Relaxed structures from a DFT study of the Σ3 (110)/(114)[1-10] asymmetric tilt grain boundary in CsCl-type NiAl

They can include metastable forms and reference structures, such as a clean host or a free molecule. Learned potentials proposed many of the starting structures, and made any amorphous part.

One form of the boundary (41 Al and 41 Ni atoms), relaxed in r2SCAN:
82
Lattice="4.05 0 0 0 8.5913 0.0045 2.025 4.2663 28.2763" pbc="T T T"
Ni 3.037 1.445 1.003
Al 1.012 2.869 1.03
Ni 3.037 4.291 1.012
Al 1.012 5.723 1.012
Ni 3.037 7.151 1.014
Al 1.012 8.592 1.011
Al 3.037 2.861 3.041
Al 3.037 5.72 3.021
Al 3.037 8.605 2.986
Ni 1.012 1.424 3.057
Ni 1.012 4.328 3.066
Ni 1.012 7.137 3.061
Ni 3.037 7.211 4.904
Al 1.012 2.905 5.033
Ni 3.037 4.32 4.989
Ni 3.037 1.349 5.055
Al 1.012 8.539 5.099
Al 1.012 5.748 5.266
Ni 1.012 1.482 6.918
Ni 3.037 5.839 6.903
Al 3.037 2.787 6.957
Al 3.037 8.426 7.219
Ni 1.012 4.131 7.299
Al 1.012 6.46 8.037
Al 3.037 4.559 8.861
Ni 1.012 8.688 8.867
Al 1.012 2.565 9.224
Ni 3.037 6.96 9.366
Al 3.037 9.326 10.022
Ni 1.012 4.962 10.121
Ni 3.037 3.071 10.777
Al 1.012 7.343 10.798
Ni 1.012 9.789 11.353
Al 3.037 5.483 11.454
Al 1.012 3.55 12.109
Ni 3.037 7.874 12.091
Ni 1.012 5.938 12.806
Al 3.037 10.241 12.779
Al 1.012 8.357 13.439
Ni 3.037 4.032 13.452
Ni 1.012 2.141 14.137
Al 3.037 6.436 14.137
Al 5.062 4.516 14.835
Ni 3.037 8.841 14.822
Al 3.037 2.631 15.495
Ni 5.062 6.934 15.468
Ni 3.037 4.998 16.183
Al 5.062 9.322 16.165
Al 3.037 7.389 16.82
Ni 5.062 3.084 16.921
Al 5.062 5.529 17.476
Ni 3.037 9.801 17.497
Ni 5.062 7.91 18.153
Al 3.037 3.546 18.252
Ni 3.037 5.913 18.908
Al 5.062 10.308 19.05
Ni 5.062 4.185 19.407
Al 3.037 8.313 19.413
Al 5.062 6.413 20.237
Ni 5.062 8.741 20.975
Al 3.037 4.447 21.055
Al 3.037 10.085 21.317
Ni 3.037 7.033 21.372
Ni 5.062 11.39 21.356
Al 5.062 7.125 23.008
Al 5.062 4.333 23.175
Al 5.062 9.967 23.241
Ni 3.037 11.524 23.219
Ni 3.037 8.552 23.285
Ni 3.037 5.661 23.37
Ni 5.062 5.736 25.213
Ni 5.062 8.544 25.208
Al 3.037 10.011 25.233
Ni 5.062 11.449 25.217
Al 3.037 4.267 25.288
Al 3.037 7.153 25.253
Al 5.062 10.004 27.244
Al 5.062 4.281 27.263
Ni 3.037 5.721 27.26
Al 5.062 7.15 27.262
Ni 3.037 8.581 27.262
Ni 3.037 11.427 27.271

One form of the boundary (76 Al and 76 Ni atoms), relaxed in r2SCAN:
152
Lattice="8.0999 0 0.0029 0 8.5913 0.0013 3.9282 1.2913 26.3111" pbc="T T T"
Al 0 0 0
Al 4.05 0 0
Ni 6.086 1.418 0.003
Al 0.001 2.851 -0.001
Al 4.05 5.743 0.007
Ni 6.081 7.173 0.003
Ni 8.1 1.394 2.013
Al 2.03 2.863 2.004
Al 6.068 2.865 1.979
Ni 4.048 4.279 2.033
Ni 8.104 4.334 1.991
Al 2.034 5.724 2.014
Al 6.065 5.736 2.036
Ni 8.104 7.17 2.041
Al 2.027 8.592 2.026
Al 6.068 8.581 2.048
Ni 4.042 1.407 2.091
Ni 4.049 7.194 2.058
Al 8.111 2.912 3.915
Ni 1.999 1.432 4.01
Ni 6.104 1.526 3.968
Ni 6.031 4.224 4.033
Al 8.099 5.733 4.024
Al 4.037 5.755 4.015
Ni 2.038 7.172 3.997
Al 4.027 2.815 4.103
Ni 2.043 4.263 4.073
Ni 6.068 7.127 4.08
Al 8.021 8.558 4.108
Al 4.124 8.627 4.233
Ni 8.135 1.635 5.822
Ni 8.083 4.258 5.918
Ni 4.01 4.372 5.93
Al 6.048 5.564 5.998
Al 1.897 8.563 5.952
Ni 6.135 8.722 6.007
Al 1.978 5.695 6.076
Ni 7.992 6.929 6.209
Ni 4.048 7.036 6.179
Al 5.976 2.705 6.265
Al 2.091 2.828 6.277
Al 4.106 0.652 7.182
Al 8.081 8.781 7.724
Ni 4.027 2.931 7.892
Ni 8.062 2.876 7.913
Ni 1.921 7.245 7.914
Al 5.938 7.314 7.907
Al 3.882 5.437 8.223
Al 8.152 5.476 8.243
Ni 2.038 1.221 8.307
Ni 6.044 1.206 8.472
Al 6.038 3.592 9.03
Al 1.98 3.509 9.098
Ni 3.976 7.742 9.213
Al 3.985 1.558 9.83
Ni 5.966 5.879 9.811
Al 8.064 1.636 9.909
Ni 2.011 5.805 9.885
Al 1.877 8.254 10.308
Ni 4.016 4.01 10.378
Ni 8.038 4.075 10.354
Al 6.059 8.299 10.452
Ni 6.015 2.106 11.112
Al 8.033 6.409 11.058
Ni 1.985 2.041 11.173
Al 3.993 6.346 11.173
Al 1.973 4.432 11.827
Al 6.02 4.461 11.812
Ni 3.968 8.734 11.818
Ni 8.058 8.762 11.863
Ni 1.942 6.862 12.446
Al 4.005 2.568 12.459
Al 8.041 2.592 12.479
Ni 6.037 6.864 12.456
Ni 8.044 4.967 13.121
Al 1.969 0.648 13.155
Al 6.019 0.648 13.155
Ni 3.994 4.92 13.189
Al 3.997 7.294 13.831
Ni 6 3.022 13.853
Ni 10.095 3.025 13.863
Al 8.033 7.318 13.851
Ni 3.979 1.125 14.447
Ni 8.069 1.153 14.492
Al 6.018 5.425 14.498
Al 10.064 5.454 14.483
Al 8.045 3.541 15.136
Ni 10.053 7.845 15.137
Ni 6.022 7.781 15.197
Al 4.004 3.478 15.251
Al 5.978 1.587 15.858
Ni 8.022 5.876 15.931
Al 10.16 1.632 16.002
Ni 3.999 5.812 15.956
Ni 10.027 4.081 16.424
Al 3.974 8.251 16.401
Ni 6.071 4.007 16.498
Al 8.052 8.328 16.479
Ni 8.062 2.145 17.096
Al 10.058 6.378 17.211
Al 5.999 6.294 17.279
Ni 5.993 8.681 17.838
Ni 9.999 8.666 18.002
Al 3.885 4.41 18.067
Al 8.155 4.45 18.086
Al 6.099 2.573 18.403
Ni 10.116 2.642 18.396
Ni 3.975 7.011 18.396
Ni 8.01 6.955 18.418
Al 3.956 1.105 18.586
Al 7.931 9.234 19.128
Al 9.946 7.059 20.032
Al 6.062 7.181 20.045
Ni 7.989 2.85 20.13
Ni 4.046 2.957 20.101
Al 10.059 4.192 20.234
Ni 5.902 1.164 20.302
Al 5.99 4.323 20.312
Al 10.141 1.323 20.357
Ni 8.028 5.514 20.379
Ni 3.954 5.629 20.392
Ni 3.903 8.251 20.487
Al 7.914 1.26 22.076
Al 4.016 1.328 22.202
Ni 5.97 2.76 22.23
Ni 9.995 5.623 22.236
Al 8.011 7.072 22.206
Ni 10 2.714 22.312
Al 8.001 4.131 22.295
Al 3.939 4.154 22.285
Ni 6.007 5.663 22.276
Ni 5.934 8.361 22.342
Ni 10.038 8.455 22.299
Al 3.926 6.975 22.395
Ni 7.995 8.48 24.218
Al 5.97 1.306 24.262
Al 10.011 1.295 24.283
Ni 3.934 2.717 24.269
Ni 7.989 2.693 24.251
Al 5.973 4.15 24.273
Al 10.004 4.163 24.295
Ni 3.934 5.552 24.318
Ni 7.99 5.607 24.276
Al 5.969 7.021 24.331
Al 10.008 7.024 24.305
Ni 3.938 8.492 24.296
Ni 5.957 2.714 26.307
Al 7.987 4.143 26.303
Ni 5.972 5.583 26.309
Ni 9.994 5.595 26.311
Al 3.936 7.035 26.307
Ni 5.952 8.469 26.307

One form of the boundary (38 Al and 38 Ni atoms), relaxed in r2SCAN:
76
Lattice="4.05 0 0 0 8.5913 -0.0006 0 4.1918 26.3726" pbc="T T T"
Al 1.012 2.895 0.989
Al 1.012 5.707 1.004
Ni 3.037 7.154 0.995
Al 1.012 8.582 0.993
Ni 3.037 1.458 1.057
Ni 3.037 4.273 1.064
Ni 1.012 1.475 2.963
Al 3.037 5.745 2.994
Ni 1.012 7.145 2.999
Al 3.037 8.607 3.039
Al 3.037 2.826 3.139
Ni 1.012 4.252 3.095
Ni 3.037 4.421 4.939
Al 1.012 8.636 4.871
Al 1.012 5.714 5.103
Ni 3.037 7.122 5.058
Al 1.012 2.84 5.249
Al 3.037 9.082 6.432
Ni 3.037 2.951 6.856
Ni 1.012 7.353 6.866
Al 3.037 5.528 7.19
Ni 1.012 1.323 7.299
Al 1.012 3.605 8.037
Ni 3.037 7.665 8.32
Al 3.037 1.599 8.83
Ni 1.012 5.879 8.854
Ni 3.037 4.036 9.377
Al 1.012 8.316 9.384
Ni 1.012 2.119 10.116
Al 3.037 6.33 10.217
Al 1.012 4.466 10.825
Ni 3.037 8.751 10.817
Al 3.037 2.581 11.477
Ni 1.012 6.873 11.493
Al 1.012 9.268 12.141
Ni 3.037 4.936 12.207
Ni 1.012 3.052 12.871
Al 3.037 7.342 12.855
Al 1.012 5.439 13.518
Ni 3.037 9.73 13.502
Al 3.037 3.514 14.232
Ni 1.012 7.845 14.166
Ni 3.037 5.908 14.88
Al 1.012 10.2 14.896
Al 3.037 8.315 15.548
Ni 1.012 4.03 15.556
Al 1.012 6.452 16.156
Ni 3.037 10.662 16.257
Al 3.037 4.465 16.989
Ni 1.012 8.746 16.996
Ni 3.037 6.902 17.519
Al 1.012 11.183 17.542
Ni 1.012 5.116 18.053
Al 3.037 9.177 18.336
Ni 3.037 11.458 19.074
Al 1.012 7.253 19.183
Ni 3.037 5.429 19.507
Ni 1.012 9.83 19.516
Al 1.012 3.7 19.941
Al 3.037 9.942 21.124
Ni 1.012 5.659 21.315
Al 3.037 7.067 21.27
Ni 1.012 8.361 21.434
Al 3.037 4.145 21.501
Al 1.012 9.956 23.234
Al 1.012 4.175 23.334
Ni 3.037 8.529 23.278
Ni 3.037 5.636 23.374
Al 1.012 7.036 23.379
Ni 3.037 11.306 23.41
Ni 1.012 8.509 25.309
Ni 1.012 11.323 25.316
Al 3.037 4.2 25.38
Ni 1.012 5.628 25.378
Al 3.037 7.074 25.369
Al 3.037 9.886 25.384
